Relaxed crystal structures

ScZrNb2N4 (R-3m), relaxed in r2SCAN:
{"group": "R-3m", "cell": {"a": 3.154, "c": 31.024}, "sites": [["Sc", "3a", 0, 0, 0], ["Zr", "3b", 0, 0, 0.5], ["Nb", "6c", 0, 0, 0.2501], ["N", "6c", 0, 0, 0.1243], ["N", "6c", 0, 0, 0.3749]]}

ScZrNb2N4 (R-3m), relaxed in PBEsol:
{"group": "R-3m", "cell": {"a": 3.131, "c": 30.804}, "sites": [["Sc", "3a", 0, 0, 0], ["Zr", "3b", 0, 0, 0.5], ["Nb", "6c", 0, 0, 0.2502], ["N", "6c", 0, 0, 0.1239], ["N", "6c", 0, 0, 0.375]]}

ScZrNb3C3N2 (R3m), relaxed in r2SCAN:
{"group": "R3m", "cell": {"a": 3.188, "c": 39.029}, "sites": [["Sc", "3a", 0, 0, 0], ["Zr", "3a", 0, 0, 0.4022], ["Nb", "3a", 0, 0, 0.2032], ["Nb", "3a", 0, 0, 0.5997], ["Nb", "3a", 0, 0, 0.8024], ["C", "3a", 0, 0, 0.1034], ["C", "3a", 0, 0, 0.5027], ["C", "3a", 0, 0, 0.9018], ["N", "3a", 0, 0, 0.3008], ["N", "3a", 0, 0, 0.6998]]}

Sc2ZrMo2C5 (R3m), relaxed in r2SCAN:
{"group": "R3m", "cell": {"a": 3.184, "c": 39.309}, "sites": [["Sc", "3a", 0, 0, 0], ["Sc", "3a", 0, 0, 0.1317], ["Zr", "3a", 0, 0, 0.8667], ["Mo", "3a", 0, 0, 0.3989], ["Mo", "3a", 0, 0, 0.601], ["C", "3a", 0, 0, 0.7022], ["C", "3a", 0, 0, 0.762], ["C", "3a", 0, 0, 0.5002], ["C", "3a", 0, 0, 0.2372], ["C", "3a", 0, 0, 0.2976]]}

ScZrNbMoC4 (P3m1), relaxed in r2SCAN:
{"group": "P3m1", "cell": {"a": 3.181, "c": 10.588}, "sites": [["Sc", "1a", 0, 0, 0], ["Zr", "1a", 0, 0, 0.4924], ["Mo", "1c", "2/3", "1/3", 0.2407], ["Nb", "1b", "1/3", "2/3", 0.752], ["C", "1b", "1/3", "2/3", 0.1307], ["C", "1b", "1/3", "2/3", 0.359], ["C", "1c", "2/3", "1/3", 0.6202], ["C", "1c", "2/3", "1/3", 0.8652]]}

Sc3Zr2Mo4C9 (R-3m), relaxed in r2SCAN:
{"group": "R-3m", "cell": {"a": 3.162, "c": 70.959}, "sites": [["Sc", "3a", 0, 0, 0], ["Sc", "6c", 0, 0, 0.0731], ["Zr", "6c", 0, 0, 0.1469], ["Mo", "6c", 0, 0, 0.2968], ["Mo", "6c", 0, 0, 0.4431], ["C", "3b", 0, 0, 0.5], ["C", "6c", 0, 0, 0.3532], ["C", "6c", 0, 0, 0.3868], ["C", "6c", 0, 0, 0.2402], ["C", "6c", 0, 0, 0.2061]]}
